Relaxed structures from a DFT study of randomly placed Ir atoms on Al sites in Al3Ir (P63/mmc); 6.2 per 100 lattice sites, or 8% of the Al sites

They can include metastable forms, forms that only their symmetry keeps from distorting, and reference structures, such as a clean host or a free molecule. Many lattices were held, and may come from another functional. Learned potentials proposed many of the starting structures, and made any amorphous part.

A periodic cell (132 Al and 60 Ir atoms), relaxed in PBEsol with the lattice free:
192
Lattice="-6.2924 11.0692 -0.0077 12.599 7.3878 0.004 -0.008 0.0053 -15.719" pbc="T T T"
Al 3.962 4.794 -15.171
Al 8.576 5.095 -15.182
Al 2.027 8.933 -15.228
Ir 6.556 15.916 -15.222
Al 0.167 4.652 -15.086
Ir 10.307 8.516 -15.129
Al -2.203 8.724 -15.127
Al 6.35 8.661 -15.07
Al 3.823 12.105 -14.952
Al 0.068 12.163 -15.042
Al 2.261 1.41 -14.941
Al 8.335 12.373 -14.883
Al 6.277 18.337 -14.316
Al 6.355 3.914 -14.104
Ir -0.066 9.674 -14.115
Al 0 7.23 -13.99
Ir -1.894 13.629 -13.996
Al 10.472 10.846 -13.924
Ir 1.948 13.579 -13.866
Ir 0.135 2.348 -13.837
Ir 2.072 5.95 -13.774
Ir 6.331 6.303 -13.79
Al 4.1 7.322 -13.838
Ir 4.007 9.734 -13.834
Al 4.25 14.608 -13.787
Ir 4.141 17.042 -13.766
Ir -2.085 6 -13.695
Al -4.124 7.501 -13.701
Al 8.492 7.518 -13.692
Ir -4.073 9.982 -13.62
Ir 8.159 9.976 -13.632
Ir 6.468 13.581 -13.584
Al 6.049 11.178 -13.543
Al -1.965 11.205 -13.379
Al 2.186 3.515 -13.086
Al 1.881 11.144 -13.031
Al 6.212 16.116 -12.516
Al 4.367 4.815 -12.399
Al 1.921 8.546 -12.402
Al 10.897 8.456 -12.375
Al -1.815 8.681 -12.373
Al 6.163 8.713 -12.371
Ir 4.071 12.361 -12.426
Al 2.181 15.966 -12.446
Al -0.159 4.743 -12.338
Al 8.353 12.329 -12.258
Al -0.135 12.777 -12.212
Al -4.389 12.121 -12.135
Ir 0.083 10.092 -11.386
Al 2.097 6.046 -11.261
Ir 3.904 2.5 -11.246
Al 6.34 6.261 -11.233
Al -4.169 9.525 -11.177
Al 8.53 9.794 -11.182
Al 3.863 10.204 -11.233
Al 5.962 13.641 -11.181
Ir 0.078 2.514 -11.05
Al -2.109 6.235 -11.136
Ir 10.525 6.231 -11.139
Al 2.217 13.429 -10.994
Al -2.003 11.155 -10.381
Al 0 0.012 -10.313
Al 0.088 7.689 -10.117
Ir 8.187 5.003 -9.99
Al 4.15 7.574 -10.016
Al 6.373 11.069 -10.002
Al 2.072 3.612 -9.884
Al -1.881 3.711 -9.898
Al 6.125 3.743 -9.944
Al 8.476 7.373 -9.88
Ir 0.077 5.249 -9.799
Ir 4.094 5.172 -9.835
Ir -2.184 8.627 -9.787
Ir 6.357 8.627 -9.815
Ir 0.076 12.451 -9.771
Ir 6.309 15.904 -9.78
Ir 2.176 8.942 -9.721
Ir 8.525 12.254 -9.722
Al 8.377 14.664 -9.683
Ir 10.478 8.688 -9.636
Ir 4.31 12.271 -9.608
Al 4.038 14.854 -9.581
Ir -4.139 12.173 -9.495
Al 2.067 11.36 -8.927
Al 6.147 6.21 -8.551
Al 10.756 6.345 -8.561
Al -0.173 9.982 -8.623
Al 0.094 2.109 -8.455
Al -1.982 6.183 -8.455
Al 2.071 6.279 -8.523
Al -4.25 9.875 -8.545
Al 4.359 9.864 -8.507
Al 8.448 9.912 -8.52
Al -1.952 13.21 -8.516
Al 6.283 13.388 -8.466
Ir 2.088 13.887 -8.216
Al 8.422 5.244 -7.475
Al 0.049 4.702 -7.293
Al 4.035 4.757 -7.345
Al 2.144 8.738 -7.279
Al 6.428 15.863 -7.277
Al 6.397 8.611 -7.249
Al -2.173 8.685 -7.221
Al 10.421 8.68 -7.195
Ir 0.208 12.031 -7.064
Al 4.127 12.225 -7.116
Al 8.401 12.289 -7.075
Al -3.81 12.042 -6.972
Al 0.222 14.639 -6.567
Al 4.004 14.767 -6.404
Al 0.083 7.2 -6.173
Al 4.227 7.271 -6.051
Ir -0.18 2.51 -5.966
Ir 4.281 2.632 -5.965
Ir -4.246 9.586 -6.029
Ir 8.342 9.72 -6.01
Al -6.222 11.066 -5.97
Ir 4.199 17.223 -6.006
Ir 2.153 5.969 -5.902
Ir 6.362 6.076 -5.945
Ir -2.059 6.161 -5.933
Ir 0.153 9.517 -5.901
Ir 4.258 9.714 -5.885
Ir 6.141 13.545 -5.944
Al 2.037 3.497 -5.67
Al 8.404 7.342 -5.731
Al 2.118 10.964 -5.707
Al 6.321 11.102 -5.635
Al 10.354 11.121 -5.639
Al 8.355 14.583 -5.606
Ir -1.913 11.021 -5.459
Ir 2.171 13.365 -5.532
Al 6.005 15.912 -4.714
Al 4.421 4.887 -4.647
Al 2.128 8.388 -4.623
Al -1.914 8.602 -4.577
Al 10.621 8.558 -4.635
Al -0.118 12.613 -4.562
Al 2.068 15.765 -4.636
Al -0.121 5.056 -4.539
Al 6.207 8.569 -4.549
Ir -4.386 12.003 -4.471
Ir 8.339 12.065 -4.365
Al 4.299 12.612 -4.385
Al -4.28 9.431 -3.509
Al 0.185 2.608 -3.37
Al 3.751 2.573 -3.438
Al 8.438 9.645 -3.4
Al 0.24 9.978 -3.442
Al 2.147 5.974 -3.336
Al 6.487 6.221 -3.31
Al 10.321 6.185 -3.306
Al -2.556 6.288 -3.317
Al 4.1 9.957 -3.338
Al 6.675 13.704 -3.268
Al 2.096 13.41 -3.141
Al -2.249 11.053 -2.844
Al -6.099 11.163 -2.694
Al 6.448 11.139 -2.269
Al 10.4 11.158 -2.28
Ir 6.201 16.14 -2.286
Al 6.212 3.666 -2.166
Al -0.1 7.423 -2.16
Ir 10.623 8.663 -2.225
Al 4.241 7.428 -2.088
Ir 2.1 8.611 -2.054
Ir 8.334 4.92 -1.992
Ir -0.012 4.98 -1.974
Ir 4.176 4.994 -2.032
Ir -2.266 8.618 -2.004
Ir 6.381 8.637 -1.962
Ir -0.018 12.244 -2.02
Al 4.22 14.781 -1.9
Ir 4.213 12.279 -1.827
Ir 2.15 1.392 -1.709
Al 2.097 11.047 -1.719
Al 2.072 3.785 -1.584
Ir 8.39 12.514 -1.586
Al 8.572 7.438 -1.444
Al 8.202 14.94 -1.214
Al -0.312 9.905 -0.842
Al 4.383 9.858 -0.664
Al -1.964 13.326 -0.739
Al -0.164 2.111 -0.594
Al 6.223 6.125 -0.628
Al 2.022 6.353 -0.624
Al -4.321 10.117 -0.626
Al 2.002 13.675 -0.601
Al 4.706 17.37 -0.558
Al -2.013 6.037 -0.547
Al 8.531 10.011 -0.531
Al 6.14 13.427 -0.395

A periodic cell (132 Al and 60 Ir atoms), relaxed in PBEsol with the lattice free:
192
Lattice="8.4261 -7.3511 7.8346 12.6308 0.0163 -7.8095 6.364 11.1111 7.8671" pbc="T T T"
Ir 14.657 -1.29 -5.831
Al 12.616 0 -5.604
Al 10.492 1.526 -4.495
Al 14.859 1.549 -4.292
Al 14.68 -1.196 -3.282
Al 10.505 -1.107 -3.344
Al 12.585 2.485 -3.145
Ir 16.921 2.523 -3.057
Al 4.047 0.074 -2.265
Al 14.844 3.714 -2.219
Al 8.289 0.086 -2.094
Al 16.875 0.171 -2.017
Ir 10.423 1.299 -1.966
Ir 16.865 5.161 -2.028
Ir 12.578 -2.466 -1.949
Ir 16.783 -2.338 -1.895
Al 10.499 3.737 -1.867
Ir 12.655 4.924 -1.918
Al 12.512 0.01 -1.783
Ir 14.592 1.229 -1.756
Ir 6.212 1.349 -1.813
Al 14.719 -3.651 -1.739
Al 10.346 -1.359 -0.608
Al 6.31 -1.156 -0.618
Al 14.783 -1.127 -0.607
Al 16.967 -4.974 -0.533
Al 19.019 -1.327 -0.481
Al 8.377 2.41 -0.524
Al 12.796 2.689 -0.505
Al 16.747 2.705 -0.502
Al 15.262 6.243 -0.451
Al 18.746 6.151 -0.474
Ir 8.366 -2.453 0.541
Al 12.674 -2.417 0.591
Al 10.62 1.182 0.586
Al 12.722 5.324 0.648
Al 19.065 8.683 0.633
Al 19.1 -6.322 0.675
Al 16.781 -2.466 0.679
Al 6.191 1.232 0.745
Al 14.795 1.211 0.728
Al 18.858 1.18 0.706
Al 14.593 8.6 0.692
Al 2.01 1.187 0.828
Al 8.39 4.878 0.779
Ir 16.954 4.869 0.779
Al 10.39 -3.664 1.722
Al 19.165 -3.562 1.667
Al 8.383 -0.135 1.722
Al 18.918 3.731 1.832
Al 14.86 3.773 1.784
Al 16.936 7.308 1.755
Ir 12.605 -4.891 1.918
Al 21.097 0.049 1.912
Ir 16.903 9.809 1.912
Ir 16.976 -4.767 2.011
Ir 14.731 -1.277 1.969
Ir 10.624 -1.161 1.962
Al 12.687 0.041 2.014
Ir 4.166 2.34 1.961
Ir 8.34 2.333 2.03
Ir 12.712 2.476 2.005
Al 10.499 3.537 1.971
Ir 10.507 5.924 1.979
Ir 6.167 -1.197 2.055
Ir 18.962 -1.148 2.146
Al 16.826 -0.072 2.092
Al 4.085 -0.038 2.087
Ir 16.86 2.298 2.116
Ir 21.151 2.548 2.055
Al 21.166 7.415 2.133
Ir 21.172 -4.905 2.179
Al 14.746 -3.712 2.156
Al 6.258 3.707 2.194
Ir 14.776 6.193 2.157
Ir 19.131 6.199 2.182
Ir 12.591 7.502 2.452
Al 8.23 -2.557 3.058
Al 12.52 -2.465 3.181
Al 21.161 -2.443 3.219
Ir 4.222 4.74 3.244
Al 14.849 8.735 3.212
Al 4.332 -2.48 3.323
Al 10.461 1.097 3.319
Al 12.613 4.863 3.277
Al 18.922 8.59 3.326
Al 17.064 -2.448 3.396
Al 14.754 1.269 3.352
Al 18.975 1.32 3.358
Al 21.029 4.83 3.389
Al 16.775 5.098 3.373
Al 14.674 -6.238 3.497
Al 6.195 1.256 3.47
Al 8.643 4.958 3.51
Al 11.082 6.805 4.43
Al 12.416 9.18 4.394
Al 8.828 -4.795 4.473
Al 12.256 -4.788 4.525
Al 10.375 -1.378 4.52
Al 14.727 -1.385 4.538
Al 12.612 2.523 4.55
Al 16.67 -4.77 4.644
Al 6.457 -1.142 4.582
Al 19.208 -1.106 4.644
Al 8.436 2.295 4.624
Al 21.199 2.254 4.602
Al 16.801 2.544 4.572
Al 6.382 6.055 4.624
Al 23.054 6.276 4.64
Al 14.062 6.591 4.592
Al 23.086 -1.103 4.746
Al 19.067 6.254 4.65
Ir 8.323 -2.552 5.543
Al 19.089 3.701 5.46
Ir 12.49 -2.38 5.599
Ir 14.874 8.826 5.619
Al 6.215 -3.651 5.695
Al 12.667 0.024 5.675
Al 23.367 3.728 5.724
Al 16.809 7.378 5.678
Al 16.872 0.02 5.818
Ir 10.561 1.229 5.918
Ir 14.776 1.277 5.877
Al 6.238 3.58 5.866
Al 10.465 3.724 5.858
Al 14.798 3.793 5.945
Ir 12.611 4.801 5.883
Ir 6.332 8.537 5.904
Ir 16.781 -2.417 5.993
Ir 23.193 1.241 6.007
Ir 19.027 1.262 5.965
Ir 8.312 4.839 6.025
Ir 17.006 4.906 5.973
Ir 21.189 4.981 5.956
Al 8.436 7.307 6.022
Ir 10.383 8.752 6.015
Ir 6.547 1.066 6.06
Ir 25.37 5.139 6.119
Ir 10.406 -5.888 6.242
Al 14.554 -3.558 6.333
Al 8.609 -0.23 6.407
Al 21.137 0.011 6.354
Al 10.443 -3.442 6.486
Ir 12.752 7.518 6.584
Al 25.331 2.253 7.045
Al 12.652 2.413 7.137
Al 8.386 10.007 7.147
Al 16.951 2.413 7.182
Al 21.217 2.662 7.224
Al 10.709 6.167 7.244
Al 12.535 -4.985 7.307
Al 8.323 -4.74 7.35
Al 18.824 -1.165 7.309
Al 14.733 -1.095 7.314
Al 8.374 2.49 7.312
Al 18.797 6.247 7.288
Al 14.873 6.3 7.307
Al 10.949 -1.131 7.504
Ir 18.994 3.73 7.927
Ir 12.96 -2.599 8.339
Ir 8.706 -2.223 8.332
Al 14.852 1.393 8.448
Al 10.569 1.384 8.514
Al 12.844 4.716 8.522
Al 8.553 4.994 8.54
Al 10.451 8.737 8.491
Al 21.1 5.102 8.615
Al 19.168 1.22 8.831
Al 16.752 4.828 8.8
Al 12.692 7.42 9.189
Al 12.822 -0.238 9.436
Al 10.667 -3.43 9.536
Ir 12.741 2.243 9.589
Ir 16.812 2.407 9.656
Ir 21.146 2.8 9.793
Al 23.287 3.872 9.822
Ir 14.991 -1.215 9.927
Ir 14.685 6.066 9.856
Ir 10.62 6.174 9.898
Al 17.018 0.045 9.991
Ir 10.615 -0.983 10.082
Al 10.762 3.731 10.116
Al 18.89 3.634 10.448
Al 14.701 3.69 10.446
Al 14.718 1.169 11.173
Al 10.736 1.349 11.228
Al 12.702 5.288 11.341
Ir 16.894 4.61 11.436
Ir 12.671 0.009 12.004
Al 17.049 2.169 12.191
Ir 12.737 2.837 12.256
Al 14.86 3.711 13.34

A periodic cell (132 Al and 60 Ir atoms), relaxed in PBEsol with the lattice free:
192
Lattice="-6.38 -11.02 0.0886 -12.7247 7.3261 0.0873 -1.9948 -3.6263 -15.6364" pbc="T T T"
Ir -8.298 -7.38 -15.056
Al -6.253 -5.839 -15.149
Al -12.449 -2.654 -15.025
Al -16.887 -2.595 -14.992
Al -8.225 -2.554 -14.956
Al -10.513 1.249 -15.004
Al -14.699 1.26 -14.98
Al -8.195 -9.89 -14.929
Al -14.135 -6.122 -14.858
Al -10.5 -6.02 -14.947
Al -4.325 -2.443 -14.944
Al -19.018 -5.954 -14.842
Al -12.626 -9.58 -14.745
Al -4.326 -7.434 -14.17
Ir -4.154 -4.971 -13.799
Ir -6.199 -1.218 -13.846
Ir -10.579 -1.076 -13.763
Al -16.884 -7.273 -13.737
Al -14.716 -3.713 -13.656
Al -2.104 -3.631 -13.723
Ir -12.658 2.5 -13.67
Ir -8.437 -12.216 -13.561
Ir -14.807 -8.498 -13.597
Ir -10.385 -8.407 -13.629
Ir -8.324 -5.114 -13.599
Ir -14.849 -1.191 -13.563
Al -12.701 0 -13.65
Al -10.546 -10.873 -13.475
Al -10.346 -3.589 -13.462
Ir -6.403 -8.656 -13.433
Ir -16.975 -4.86 -13.404
Al -8.31 0.007 -13.399
Al -6.332 -11.024 -13.322
Ir -12.51 -4.921 -13.26
Al -6.297 -3.677 -13.171
Al -12.564 -7.422 -13.012
Al -6.542 -6.393 -12.371
Ir -8.391 -2.409 -12.381
Al -10.566 1.313 -12.367
Al -16.898 -2.323 -12.266
Al -14.97 1.135 -12.343
Al -8.474 -9.46 -12.229
Al -19.021 -6.212 -12.161
Al -14.913 -6.138 -12.192
Al -10.235 -6.06 -12.185
Al -12.552 -2.479 -12.19
Al -4.275 -2.22 -12.179
Ir -12.449 -9.788 -12.139
Al -4.347 -4.931 -11.272
Al -6.778 -0.918 -11.207
Al -8.195 -4.662 -11.111
Al -10.257 -1.178 -11.141
Al -12.739 2.326 -11.116
Al -8.391 -12.133 -10.992
Al -14.62 -8.848 -11.037
Al -10.659 -8.428 -11.045
Al -14.722 -1.273 -11.017
Al -6.295 -8.615 -10.938
Al -16.982 -4.781 -10.916
Ir -10.597 -3.725 -10.949
Al -12.739 -5.049 -10.84
Ir -6.161 -3.311 -10.685
Al -10.719 -10.905 -10.031
Al -16.903 -7.365 -9.831
Al -4.175 -7.273 -9.774
Ir -14.716 1.173 -9.809
Ir -10.554 1.25 -9.81
Al -8.482 -7.288 -9.704
Ir -6.339 -6.133 -9.749
Al -12.59 -0.074 -9.67
Al -14.739 3.645 -9.719
Ir -8.472 -9.745 -9.622
Ir -18.984 -6.109 -9.585
Ir -14.845 -6.128 -9.604
Al -14.849 -3.701 -9.572
Ir -16.948 -2.419 -9.594
Ir -3.94 -2.282 -9.635
Al -6.339 -10.976 -9.537
Al -12.753 -7.435 -9.528
Ir -10.662 -6.208 -9.532
Ir -12.787 -2.489 -9.543
Ir -8.526 -2.514 -9.489
Ir -12.88 -9.884 -9.337
Al -8.585 -0.091 -9.263
Al -4.501 -4.619 -8.649
Al -6.268 -1.42 -8.56
Al -8.709 -4.802 -8.434
Al -10.618 -1.839 -8.379
Al -14.83 -1.223 -8.372
Al -12.617 2.491 -8.428
Al -8.513 -12.163 -8.313
Al -10.576 -8.639 -8.316
Al -14.887 -8.535 -8.255
Al -6.3 -8.42 -8.298
Al -16.894 -4.998 -8.277
Al -12.445 -4.746 -8.285
Al -6.447 -5.829 -7.175
Al -10.666 0.99 -7.244
Al -14.8 1.248 -7.208
Al -8.369 -9.786 -7.051
Al -4.213 -2.399 -7.125
Al -6.277 1.128 -7.052
Al -12.67 4.989 -7.106
Al -10.578 -6.169 -7.008
Al -14.699 -6.029 -7.042
Al -16.907 -2.561 -6.996
Al -8.304 -2.53 -7.025
Al -12.813 -2.406 -6.946
Al -4.313 -7.251 -6.166
Ir -4.175 -4.817 -6.196
Ir -10.49 -1.192 -5.9
Ir -14.957 -1.115 -5.878
Al -8.404 -0.03 -5.855
Ir -12.618 2.396 -5.862
Al -14.738 3.628 -5.899
Al -10.509 3.624 -5.94
Ir -12.692 -5.028 -5.793
Ir -8.491 -4.874 -5.758
Ir -1.982 -1.231 -5.837
Ir -8.408 2.409 -5.769
Ir -10.527 -8.602 -5.704
Ir -6.333 -8.562 -5.716
Al -12.679 -7.42 -5.688
Al -8.42 -7.304 -5.741
Ir -16.875 -4.946 -5.725
Ir -6.267 -1.252 -5.746
Al -4.136 -0.041 -5.721
Al -10.664 -3.63 -5.581
Al -12.737 -0.065 -5.507
Al -18.964 -3.684 -5.369
Al -6.266 -3.733 -5.356
Al -14.758 -3.597 -5.415
Al -4.005 -2.606 -4.482
Al -10.483 1.201 -4.546
Al -8.484 -9.711 -4.388
Al -6.143 -6.255 -4.354
Ir -12.706 -2.404 -4.434
Al -8.551 -2.337 -4.387
Al -6.375 1.136 -4.446
Al -15.171 1.253 -4.428
Al -12.654 4.672 -4.443
Al -14.857 -6.135 -4.345
Al -10.551 -6.141 -4.341
Al -16.789 -2.037 -4.299
Ir -4.343 -4.888 -3.294
Al -1.911 -1.116 -3.28
Al -8.338 -4.85 -3.212
Al -17.127 -4.717 -3.165
Al -12.567 -4.631 -3.218
Al -6.221 -1.312 -3.179
Al -12.677 2.12 -3.241
Al -8.491 2.383 -3.222
Al -6.326 -8.728 -3.102
Al -10.69 -8.646 -3.144
Al -14.365 -1.063 -3.136
Al -11.115 -1.041 -3.028
Al -2.2 -3.803 -2.136
Al -14.833 -3.591 -2.08
Ir -3.984 -2.192 -2.065
Ir -8.197 -2.649 -2.012
Ir -14.633 1.131 -1.961
Ir -10.518 1.267 -2.029
Ir -6.447 1.427 -1.973
Al -10.598 3.675 -2.004
Al -8.625 -7.316 -1.943
Al -12.816 -7.178 -1.907
Al -4.168 -7.05 -1.851
Al -6 -3.75 -1.86
Ir -12.782 4.651 -1.917
Ir -8.669 -9.7 -1.831
Ir -6.502 -6.309 -1.799
Ir -14.966 -6.01 -1.823
Ir -10.679 -6.003 -1.786
Ir -19.024 -3.677 -1.797
Ir -16.779 -2.165 -1.776
Al -10.466 -3.537 -1.661
Al -8.415 -0.134 -1.66
Ir -12.739 -2.518 -1.588
Al -4.37 0.117 -1.614
Al -1.926 -1.121 -0.705
Ir -10.299 -1.284 -0.58
Ir -6.295 -1.15 -0.618
Al -8.469 2.485 -0.603
Al -6.518 -8.732 -0.513
Al -10.685 -8.352 -0.523
Al -8.373 -4.963 -0.51
Al -12.827 -4.829 -0.501
Al -17.035 -4.747 -0.53
Ir -3.879 -4.726 -0.492
Ir -12.649 0.035 -0.511
Al -12.684 2.493 -0.544
Al -14.718 -1.464 -0.367
